Relaxed structures from a DFT study of interstitial O near the interface of amorphous HfO2 on amorphous In3GaZn2O8

They can include metastable forms and reference structures, such as a clean host or a free molecule. Learned potentials proposed many of the starting structures, and made any amorphous part.

A periodic cell (Ga10Hf40In30O161Zn20, charge +2, net moment 2 μB), relaxed in r2SCAN:
261
Lattice="11 0 0 0 11 0 0 0 26.6804" pbc="T T T"
O 4.35 5.753 0.329
In 1.693 9.277 0.261
O 5.041 0.068 0.51
Ga 0.819 4.115 0.727
O 3.435 8.286 0.711
In 9.63 1.86 0.933
O 10.452 5.459 0.859
Zn 5.036 1.937 1.062
O 0.271 7.849 1.173
O 7.014 5.391 1.387
Zn 6.894 7.471 1.541
O 7.403 9.68 1.463
In 9.615 9.402 1.791
In 1.891 1.022 1.911
O 0.566 2.655 1.912
O 1.902 5.106 1.945
In 4.858 9.549 1.927
O 0.688 10.271 1.896
In 3.621 6.546 2.084
Zn 7.193 0.484 2.187
O 8.754 7.46 2.225
In 8.856 5.222 2.317
O 9.217 0.406 2.429
O 3.553 2.231 2.406
Zn 5.902 4.213 2.409
Ga 0.68 6.478 2.413
O 6.403 2.358 2.457
O 9.13 3.179 2.765
O 5.307 7.665 2.789
O 3.138 10.497 2.876
Zn 2.999 3.852 3.3
O 2.064 7.377 3.275
O 4.568 5.069 3.451
O 5.777 10.777 3.503
O 10.505 5.791 3.648
In 1.589 9.318 3.62
Zn 4.24 0.93 3.805
Zn 7.663 2.51 3.939
In 10.982 3.514 4.006
O 10.345 9.206 4.094
O 7.795 5.545 4.23
O 0.674 1.388 4.301
In 9.915 0.316 4.428
In 9.04 7.369 4.419
In 5.674 6.577 4.689
O 1.858 4.024 4.807
O 7.964 0.744 4.886
O 7.146 8.081 4.931
In 6.606 9.972 5.275
O 3.482 1.39 5.477
O 6.986 3.126 5.671
O 9.757 3.683 5.673
O 3.759 6.962 5.698
O 1.846 9.43 5.693
Ga 8.042 4.669 5.887
Zn 10.94 9.125 6.14
In 1.528 1.121 6.226
In 2.582 5.298 6.269
O 4.723 9.766 6.321
O 6.252 5.522 6.404
O 9.745 7.701 6.376
O 10.591 0.036 6.522
Ga 3.314 8.548 6.503
Ga 4.267 0.478 6.875
In 7.588 1.457 6.879
Zn 5.454 3.62 6.901
O 7.496 10.377 7.153
O 5.569 1.599 7.452
O 8.725 5.247 7.548
O 0.989 5.592 7.53
O 3.773 4.239 7.556
In 10.57 4.013 7.658
O 2.763 0.323 7.914
O 0.801 2.227 7.915
Ga 9.102 7.01 7.918
O 8.988 2.382 8.059
O 0.645 8.884 8.072
Zn 6.319 6.076 8.2
O 2.927 8.161 8.293
In 10.182 0.695 8.495
O 6.289 4.029 8.845
O 7.526 7.571 8.762
O 0.768 9.916 8.779
Zn 1.446 6.763 9.04
In 7.133 9.716 9.073
Zn 2.136 1.913 9.335
O 10.317 6.98 9.331
Zn 5.537 1.361 9.46
In 4.28 4.438 9.605
In 3.031 9.853 9.557
O 9.28 9.912 9.609
O 5.084 10.411 9.626
O 7.394 0.964 9.687
In 8.021 3.396 9.743
O 10.077 4.184 9.802
O 4.015 2.39 9.89
O 5.277 6.401 9.862
O 2.619 5.697 10.265
O 10.476 1.126 10.48
Ga 10.355 8.642 10.479
O 2.312 0.407 10.716
O 1.204 8.13 10.673
Ga 9.782 5.821 10.796
In 7.025 7.053 11.003
O 1.687 2.936 11.156
O 7.994 5.213 11.158
In 3.819 7.128 11.217
O 6.774 9.111 11.155
In 8.612 0.517 11.31
O 9.138 7.577 11.483
In 10.638 2.978 11.571
O 3.648 9.121 11.553
Ga 5.281 10.107 11.631
O 8.505 2.65 11.714
Zn 0.804 0.321 11.871
In 3.584 1.889 11.924
O 4.08 4.087 12.046
In 2.032 4.756 12.121
O 5.476 0.897 12.241
O 10.872 5.192 12.182
O 10.742 9.685 12.178
O 5.471 6.739 12.577
In 1.325 8.321 12.801
Zn 8.061 4.136 12.91
O 10.813 1.475 13.125
O 2.619 6.598 13.124
O 8.09 10.684 13.086
Ga 5.024 5.063 13.264
In 9.129 8.778 13.26
O 2.6 0.943 13.527
O 5.244 9.835 13.662
O 6.407 4.029 13.805
O 1.245 3.886 13.945
O 10.732 7.453 13.899
Zn 5.877 8.021 14.044
O 7.718 7.673 14.155
Hf 6.367 0.434 14.261
Zn 3.403 10.343 14.336
O 9.194 4.538 14.418
Hf 10.968 5.53 14.391
O 2.264 8.746 14.644
Zn 9.781 0.697 14.69
Hf 1.191 1.984 14.693
O 4.318 5.287 14.975
O 5.179 1.917 15.108
O 8.08 0.444 15.422
Hf 3.142 6.983 15.359
O 0.483 10.908 15.356
Zn 8.288 6.667 15.629
O 10.449 2.401 15.654
O 4.889 7.971 15.699
Hf 5.804 3.888 15.793
O 1.495 5.884 15.816
O 2.461 2.349 16.22
O 5.846 10.743 16.172
O 10.004 5.915 16.257
O 3.108 10.698 16.272
O 7.471 2.799 16.391
O 6.909 5.451 16.408
Hf 9.26 3.825 16.452
Hf 1.359 9.72 16.682
Hf 4.33 1.176 16.861
O 7.649 7.935 17.073
Hf 5.827 8.931 17.224
Hf 7.799 0.921 17.347
O 2.491 7.822 17.26
O 4.63 3.414 17.355
O 10.797 8.276 17.366
O 0.153 4.1 17.59
Hf 0.652 6.405 17.647
O 9.494 10.685 17.666
Hf 2.04 3.313 17.903
O 9.262 2.095 18.226
O 8.63 4.651 18.221
O 5.945 1.274 18.311
Hf 9.053 8.807 18.346
Hf 7.075 6.019 18.375
O 5.311 7.392 18.444
O 4.498 9.92 18.52
O 7.237 10.036 18.527
O 1.299 10.664 18.467
O 3.366 1.866 18.67
O 2.198 5.185 18.703
O 0.911 2.136 19.124
Hf 10.501 0.569 19.227
Hf 5.237 2.994 19.441
Hf 10.066 3.689 19.437
O 5.984 4.812 19.374
Hf 3.613 8.164 19.38
O 10.694 5.878 19.497
O 8.354 7.191 19.506
O 1.504 7.729 19.733
O 10.026 9.486 20.002
Hf 5.919 10.721 20.044
Hf 2.514 0.673 20.093
O 6.839 2.421 20.487
Hf 1.546 5.781 20.62
O 3.638 6.587 20.647
O 4.528 1.052 20.725
O 9.83 1.948 20.695
O 2.733 9.712 20.737
O 8.738 4.511 20.751
O 5.102 9.054 20.909
O 0.646 0.187 21.004
O 0.503 3.996 21.032
O 4.291 3.69 21.134
Hf 9.312 6.361 21.148
Hf 0.715 9.078 21.187
O 7.351 10.68 21.393
O 2.309 1.928 21.713
O 0.128 6.991 21.875
Hf 7.49 3.471 21.973
Hf 0.329 2.143 22.064
O 8.041 7.629 22.096
Hf 4.428 5.498 22.194
O 6.437 5.204 22.379
O 2.286 5.623 22.515
Hf 4.156 2.164 22.648
Hf 3.929 9.149 22.59
Hf 8.211 9.539 22.671
O 1.983 8.58 22.823
O 10.227 9.406 22.804
O 4.207 0.05 23.111
O 8.878 5.399 23.105
O 6.198 2.362 23.249
O 8.904 2.613 23.27
O 4.808 7.37 23.267
O 4.058 4.072 23.618
O 0.613 0.67 23.721
O 0.452 3.245 23.799
Hf 7.273 6.603 23.799
Hf 1.407 6.867 23.777
O 7.256 8.661 24.268
O 8.621 10.923 24.276
Hf 9.74 4.183 24.503
O 3.218 1.856 24.556
Hf 7.519 1.72 24.686
Hf 10.514 10.267 24.682
O 10.971 5.905 24.839
O 6.142 0.193 24.925
O 3.771 9.211 24.852
O 5.783 5.82 24.999
O 2.825 6.306 25.047
O 0.594 8.495 25.238
Hf 4.134 0.135 25.251
Hf 1.187 1.908 25.257
O 8.064 3.532 25.486
O 8.432 6.357 25.52
Hf 3.858 4.332 25.585
Hf 4.507 7.394 25.587
Hf 7.29 9.885 26.067
O 10.837 0.59 26.195
O 10.613 3.158 26.189
Hf 10.127 7.104 26.229
O 9.289 9.115 26.25
O 5.316 3.174 26.316
O 2.174 3.518 26.288
Zn 6.767 4.703 26.29
O 2.371 0.322 26.486
O 6.036 8.302 26.602
O 7.918 0.983 26.655

A periodic cell (Ga10Hf40In30O161Zn20, charge +2, net moment 2 μB), relaxed in r2SCAN:
261
Lattice="11 0 0 0 11 0 0 0 26.6804" pbc="T T T"
O 4.339 5.76 0.342
In 1.673 9.269 0.297
O 5.03 0.078 0.509
Ga 0.815 4.117 0.743
O 3.431 8.287 0.701
In 9.629 1.865 0.943
O 10.44 5.438 0.867
Zn 5.005 1.945 1.074
O 0.287 7.825 1.169
O 7.009 5.387 1.391
Zn 6.89 7.478 1.534
O 7.402 9.678 1.454
In 9.593 9.402 1.805
In 1.873 0.997 1.914
O 0.571 2.654 1.937
O 1.905 5.125 1.94
In 4.806 9.56 1.924
O 0.657 10.267 1.905
Zn 7.168 0.509 2.099
In 3.61 6.568 2.103
O 8.758 7.423 2.146
In 8.851 5.22 2.334
O 9.185 0.433 2.426
O 3.534 2.218 2.409
O 6.413 2.385 2.427
Zn 5.876 4.225 2.391
Ga 0.684 6.485 2.436
O 9.137 3.184 2.801
O 5.304 7.683 2.78
O 3.085 10.473 2.885
Zn 2.998 3.856 3.265
O 2.051 7.407 3.297
O 5.733 10.826 3.438
O 4.568 5.083 3.462
O 10.503 5.809 3.665
In 1.491 9.321 3.721
Zn 4.158 0.909 3.832
Zn 7.641 2.494 3.926
In 10.995 3.469 4.027
O 10.252 9.182 3.97
O 7.82 5.566 4.263
In 9.905 0.248 4.409
O 0.663 1.331 4.35
In 9.099 7.388 4.414
In 5.72 6.594 4.67
O 1.862 4.065 4.761
O 7.179 8.127 4.848
O 7.935 0.718 4.88
In 6.558 9.993 5.162
O 3.496 1.415 5.524
O 7.018 3.123 5.686
O 9.783 3.702 5.698
O 3.797 7.008 5.666
O 2.031 9.685 5.682
Ga 8.068 4.668 5.906
In 1.544 0.821 6.222
In 2.643 5.314 6.204
O 6.298 5.559 6.413
O 4.823 9.785 6.368
O 9.563 7.696 6.457
Ga 3.355 8.604 6.482
O 10.357 0.093 6.557
Ga 4.315 0.495 6.888
In 7.668 1.436 6.861
Zn 5.499 3.603 6.914
Zn 9.351 9.485 6.967
O 7.551 10.275 7.11
O 5.666 1.556 7.473
O 3.825 4.273 7.533
O 1.048 5.543 7.481
In 10.667 3.964 7.636
O 0.668 8.815 7.608
O 8.725 5.114 7.65
O 0.836 2.124 7.904
O 2.846 0.299 7.967
Ga 9.086 6.869 7.991
O 8.979 2.392 8.108
Zn 6.18 6.153 8.175
O 3.016 8.112 8.255
O 0.858 9.765 8.358
In 10.24 0.785 8.575
O 7.515 7.534 8.798
O 6.261 4.021 8.852
Zn 1.551 6.756 8.937
In 7.11 9.675 9.103
O 9.449 9.733 9.142
Zn 2.211 1.836 9.299
O 10.415 6.935 9.289
Zn 5.589 1.312 9.474
In 8.09 3.625 9.637
In 4.273 4.406 9.605
In 3.001 9.761 9.576
O 7.43 0.754 9.655
O 5.078 10.35 9.665
O 10.182 4.189 9.8
O 4.058 2.346 9.891
O 5.289 6.386 9.887
O 2.627 5.673 10.256
Ga 10.438 8.664 10.342
O 1.297 8.224 10.547
O 10.36 1.038 10.575
O 2.283 0.355 10.704
Ga 9.882 5.859 10.793
In 7.045 7.058 11.013
O 1.692 2.892 11.141
O 8.078 5.274 11.142
In 3.828 7.096 11.225
O 6.834 9.115 11.206
In 8.446 0.682 11.422
O 9.202 7.631 11.376
O 8.466 2.758 11.628
In 10.64 2.965 11.562
O 3.662 9.087 11.601
Ga 5.292 10.079 11.65
Zn 0.792 0.325 11.893
In 3.59 1.849 11.912
O 4.093 4.058 12.04
In 2.047 4.716 12.11
O 10.765 9.664 12.088
O 5.526 0.885 12.228
O 10.906 5.187 12.184
O 5.49 6.721 12.581
In 1.361 8.334 12.733
Zn 8.071 4.196 12.901
O 10.787 1.491 13.136
O 2.61 6.581 13.093
O 8.123 10.703 13.149
In 9.16 8.776 13.177
Ga 5.029 5.044 13.261
O 2.598 0.933 13.518
O 5.26 9.831 13.67
O 6.426 4.028 13.805
O 10.762 7.459 13.837
O 1.253 3.875 13.944
Zn 5.906 8.011 14.048
O 7.756 7.66 14.092
Hf 6.362 0.433 14.305
Zn 3.407 10.333 14.337
O 9.225 4.536 14.399
Hf 10.995 5.546 14.377
O 2.275 8.74 14.601
Zn 9.771 0.678 14.726
Hf 1.184 1.979 14.697
O 4.32 5.288 14.964
O 5.18 1.926 15.114
Hf 3.144 6.997 15.344
O 0.479 10.896 15.345
O 8.064 0.453 15.465
Zn 8.302 6.701 15.616
O 10.449 2.391 15.668
O 4.902 7.966 15.694
Hf 5.809 3.901 15.8
O 1.508 5.886 15.805
O 2.457 2.348 16.22
O 10.016 5.937 16.232
O 5.809 10.739 16.175
O 3.097 10.702 16.267
O 7.476 2.82 16.401
Hf 9.272 3.842 16.439
O 6.919 5.471 16.39
Hf 1.358 9.723 16.695
Hf 4.316 1.184 16.866
O 7.655 7.955 17.058
O 2.476 7.835 17.231
Hf 5.824 8.935 17.229
Hf 7.802 0.951 17.382
O 4.622 3.422 17.35
O 10.793 8.285 17.371
O 0.159 4.116 17.577
Hf 0.659 6.414 17.639
O 9.495 10.705 17.681
Hf 2.045 3.326 17.901
O 9.264 2.115 18.24
O 8.647 4.675 18.202
O 5.938 1.284 18.312
Hf 7.088 6.027 18.364
O 5.314 7.4 18.447
Hf 9.053 8.823 18.352
O 4.495 9.927 18.524
O 7.232 10.047 18.529
O 1.298 10.677 18.47
O 3.364 1.875 18.674
O 2.201 5.197 18.7
O 0.91 2.155 19.123
Hf 10.505 0.585 19.239
O 5.993 4.813 19.347
Hf 5.237 3.004 19.448
Hf 10.076 3.707 19.436
Hf 3.632 8.175 19.413
O 10.701 5.892 19.49
O 8.356 7.203 19.5
O 1.522 7.744 19.737
O 10.029 9.495 20.007
Hf 5.912 10.726 20.05
Hf 2.513 0.688 20.106
O 6.841 2.427 20.487
Hf 1.551 5.794 20.624
O 4.526 1.059 20.73
O 9.833 1.966 20.702
O 8.728 4.521 20.731
O 3.646 6.582 20.654
O 2.732 9.729 20.75
O 5.093 9.052 20.909
O 0.645 0.2 21.009
O 0.5 4.012 21.035
O 4.297 3.699 21.139
Hf 9.313 6.365 21.147
Hf 0.717 9.087 21.195
O 7.346 10.674 21.394
O 2.306 1.943 21.72
O 0.128 6.999 21.87
Hf 7.501 3.475 21.977
Hf 0.324 2.156 22.08
O 8.043 7.626 22.095
Hf 4.423 5.502 22.217
O 6.434 5.201 22.382
O 2.28 5.635 22.521
Hf 3.925 9.154 22.608
Hf 4.156 2.17 22.659
Hf 8.217 9.537 22.671
O 1.982 8.584 22.83
O 10.232 9.409 22.806
O 4.205 0.058 23.113
O 8.878 5.389 23.094
O 6.201 2.365 23.247
O 8.909 2.614 23.274
O 4.814 7.373 23.267
O 4.049 4.07 23.629
O 0.606 0.677 23.725
O 0.449 3.256 23.812
Hf 7.27 6.597 23.801
Hf 1.395 6.873 23.793
O 7.265 8.654 24.262
O 8.621 10.919 24.277
Hf 9.732 4.193 24.521
O 3.213 1.855 24.562
Hf 7.519 1.714 24.685
Hf 10.516 10.262 24.693
O 3.779 9.212 24.845
O 6.14 0.19 24.924
O 10.963 5.91 24.855
O 5.774 5.816 25.001
O 2.821 6.306 25.046
O 0.591 8.494 25.246
Hf 4.129 0.136 25.258
Hf 1.181 1.907 25.266
O 8.055 3.526 25.486
O 8.427 6.328 25.511
Hf 3.848 4.337 25.599
Hf 4.502 7.394 25.594
Hf 7.291 9.875 26.061
O 10.83 0.59 26.199
O 10.609 3.151 26.2
O 9.287 9.11 26.244
O 5.303 3.179 26.327
O 2.168 3.515 26.303
Zn 6.765 4.702 26.295
Hf 10.109 7.098 26.259
O 2.361 0.312 26.486
O 6.037 8.3 26.585
O 7.912 0.983 26.656

A periodic cell (Ga10Hf40In30O161Zn20, charge +1, net moment 1 μB), relaxed in r2SCAN:
261
Lattice="11 0 0 0 11 0 0 0 26.6804" pbc="T T T"
O 7.9 0.977 0.017
O 4.33 5.739 0.329
In 1.69 9.279 0.293
O 5.01 0.04 0.551
Ga 0.813 4.114 0.724
O 3.435 8.268 0.723
O 10.45 5.443 0.879
In 9.624 1.848 0.966
Zn 4.999 1.917 1.068
O 0.296 7.814 1.158
O 6.985 5.372 1.432
O 7.46 9.643 1.452
Zn 6.916 7.503 1.578
In 9.64 9.395 1.837
O 0.531 2.673 1.909
O 0.712 10.222 1.931
O 1.902 5.063 1.994
In 4.772 9.528 1.97
Zn 7.205 0.455 2.132
In 1.807 0.988 2.101
In 3.638 6.514 2.099
O 8.771 7.432 2.246
O 3.505 2.202 2.393
In 8.845 5.251 2.356
Ga 0.695 6.474 2.419
O 9.218 0.423 2.499
Zn 5.92 4.155 2.451
O 6.327 2.285 2.564
O 9.067 3.185 2.78
O 5.315 7.652 2.817
O 3.108 10.45 3.026
Zn 2.981 3.821 3.316
O 2.09 7.354 3.281
O 4.557 5.027 3.471
O 5.811 10.726 3.475
O 10.549 5.773 3.678
Zn 4.333 0.955 3.752
In 1.555 9.251 3.811
Zn 7.691 2.362 3.999
In 10.933 3.507 3.956
O 10.338 9.163 3.962
O 0.705 1.355 4.173
O 7.849 5.579 4.267
In 9.979 0.191 4.526
In 9.158 7.418 4.523
In 5.735 6.55 4.685
O 1.858 3.794 4.91
O 8.027 0.648 5.025
O 7.202 8.051 4.995
In 6.586 9.938 5.249
O 3.603 1.446 5.418
O 7.069 3.032 5.733
O 9.794 3.697 5.678
O 3.846 6.881 5.77
Ga 8.05 4.626 5.871
O 1.832 9.136 5.875
In 1.624 1.571 6.085
In 2.643 5.228 6.249
O 6.239 5.417 6.363
O 4.688 9.725 6.352
O 10.844 0.205 6.487
O 9.859 7.96 6.451
Ga 3.361 8.428 6.627
Ga 4.219 0.453 6.848
Zn 5.466 3.529 6.86
Zn 0.22 9.259 6.961
In 7.625 1.369 7.06
O 7.271 10.299 7.187
O 1.015 5.651 7.408
O 5.545 1.548 7.451
O 3.776 4.125 7.543
O 8.728 5.385 7.478
In 10.547 4.154 7.642
O 2.662 0.492 7.81
O 0.914 2.503 7.886
Ga 9.078 7.18 7.875
O 9.053 2.401 8.122
Zn 6.418 6.049 8.126
In 10.578 0.878 8.476
O 2.985 8.116 8.462
O 9.22 10.099 8.47
O 7.474 7.619 8.72
O 6.336 4.021 8.797
O 0.527 9.766 8.928
Zn 1.422 6.698 8.97
In 6.692 9.647 9.035
O 10.357 7.055 9.229
Zn 2.192 2.123 9.339
In 2.625 10.017 9.407
Zn 5.432 1.344 9.456
O 7.246 0.829 9.58
In 4.365 4.46 9.576
O 4.767 10.421 9.619
In 8.083 3.536 9.709
O 10.107 4.303 9.787
O 5.342 6.404 9.757
O 8.986 9.753 9.787
O 4.031 2.463 9.942
O 2.697 5.641 10.168
Ga 10.664 8.684 10.321
O 10.36 1.155 10.491
O 2.258 0.568 10.708
In 3.747 7.381 10.656
Ga 9.825 5.954 10.784
O 1.28 7.759 10.786
In 7.003 7.095 11.046
O 1.634 3.038 11.135
O 8.021 5.3 11.139
O 6.48 9.088 11.084
In 8.448 0.623 11.229
O 9.173 7.679 11.359
In 10.608 3.04 11.603
O 3.398 9.153 11.617
Ga 5.027 10.134 11.632
O 8.448 2.728 11.663
Zn 0.744 0.389 11.845
In 3.541 1.968 11.967
O 10.873 9.661 12.042
O 4.027 4.099 12.096
In 2.029 4.872 12.06
O 5.418 0.902 12.202
O 10.857 5.244 12.176
O 5.261 6.827 12.452
In 1.424 8.343 12.823
Zn 8.095 4.255 12.895
O 8.045 10.662 12.975
O 10.778 1.512 13.133
In 9.171 8.807 13.139
Ga 4.974 5.166 13.217
O 2.292 6.48 13.44
O 2.58 0.98 13.549
O 5.167 9.859 13.647
O 6.41 4.162 13.727
O 1.219 3.894 13.917
O 10.713 7.564 13.926
O 7.683 7.672 13.983
Zn 5.817 8.027 13.952
Hf 6.357 0.413 14.212
O 9.266 4.616 14.379
Hf 0.076 5.636 14.384
Zn 3.366 10.384 14.383
Zn 9.79 0.72 14.711
Hf 1.179 2.045 14.687
O 2.268 8.772 14.731
O 5.215 1.941 15.036
O 4.351 5.317 14.98
O 8.079 0.392 15.368
Hf 3.126 6.955 15.399
O 0.484 10.93 15.357
Zn 8.305 6.729 15.51
O 10.43 2.416 15.676
Hf 5.851 3.908 15.711
O 4.895 7.98 15.659
O 1.523 5.825 15.944
O 5.833 10.768 16.146
O 2.471 2.418 16.204
O 10.023 5.977 16.243
O 7.516 2.792 16.314
O 7.005 5.437 16.345
O 3.1 10.767 16.312
Hf 9.264 3.898 16.404
Hf 1.359 9.739 16.666
Hf 4.354 1.247 16.825
O 7.653 7.946 17.013
Hf 5.816 8.935 17.185
Hf 7.804 0.924 17.304
O 4.727 3.406 17.304
O 2.513 7.833 17.316
O 10.808 8.3 17.372
O 0.105 4.103 17.607
O 9.498 10.686 17.639
Hf 0.632 6.429 17.692
Hf 1.984 3.323 17.901
O 8.618 4.636 18.21
O 5.957 1.28 18.292
O 9.217 2.06 18.278
Hf 7.084 6.021 18.323
Hf 9.04 8.813 18.317
O 5.313 7.384 18.403
O 4.507 9.895 18.521
O 7.236 10.034 18.497
O 1.292 10.668 18.473
O 3.367 1.912 18.656
O 2.183 5.162 18.737
O 0.886 2.125 19.118
Hf 10.48 0.553 19.236
O 5.986 4.829 19.342
Hf 3.596 8.144 19.34
Hf 5.25 3.007 19.419
Hf 10.031 3.664 19.44
O 10.671 5.861 19.515
O 8.347 7.187 19.474
O 1.473 7.705 19.731
O 10.014 9.482 19.988
Hf 5.918 10.705 20.026
Hf 2.514 0.666 20.061
O 6.827 2.429 20.496
Hf 1.527 5.763 20.639
O 3.627 6.586 20.643
O 4.523 1.03 20.707
O 9.828 1.93 20.724
O 2.731 9.694 20.71
O 8.716 4.501 20.753
O 5.115 9.05 20.915
O 0.653 0.174 21.003
O 0.489 3.979 21.039
O 4.301 3.682 21.126
Hf 9.294 6.352 21.139
Hf 0.711 9.07 21.178
O 7.358 10.668 21.377
O 2.313 1.916 21.698
O 0.108 6.979 21.885
Hf 7.485 3.458 21.993
Hf 0.339 2.128 22.073
O 8.031 7.621 22.093
Hf 4.42 5.489 22.184
O 6.428 5.19 22.387
O 2.281 5.617 22.523
Hf 4.153 2.146 22.641
Hf 3.932 9.135 22.576
Hf 8.204 9.533 22.67
O 1.98 8.569 22.808
O 10.217 9.408 22.801
O 4.201 0.036 23.116
O 8.869 5.382 23.109
O 6.191 2.34 23.264
O 8.886 2.598 23.296
O 4.811 7.354 23.263
O 4.056 4.058 23.61
O 0.618 0.655 23.741
O 0.444 3.224 23.809
Hf 7.268 6.585 23.803
Hf 1.4 6.867 23.787
O 7.253 8.643 24.268
O 8.605 10.908 24.296
Hf 9.736 4.165 24.516
O 3.222 1.849 24.564
Hf 7.503 1.71 24.714
Hf 10.51 10.249 24.694
O 10.967 5.893 24.846
O 3.774 9.191 24.849
O 6.131 0.181 24.968
O 5.779 5.802 25.009
O 2.825 6.297 25.043
O 0.601 8.485 25.238
Hf 4.117 0.115 25.265
Hf 1.187 1.879 25.29
O 8.049 3.525 25.503
O 8.425 6.335 25.53
Hf 3.86 4.314 25.579
Hf 4.505 7.382 25.594
Hf 7.299 9.848 26.071
O 10.816 0.568 26.212
O 10.602 3.136 26.194
Hf 10.125 7.094 26.24
O 9.3 9.091 26.242
O 5.313 3.161 26.342
O 2.161 3.532 26.278
Zn 6.773 4.714 26.322
O 2.359 0.305 26.484
O 6.041 8.28 26.609
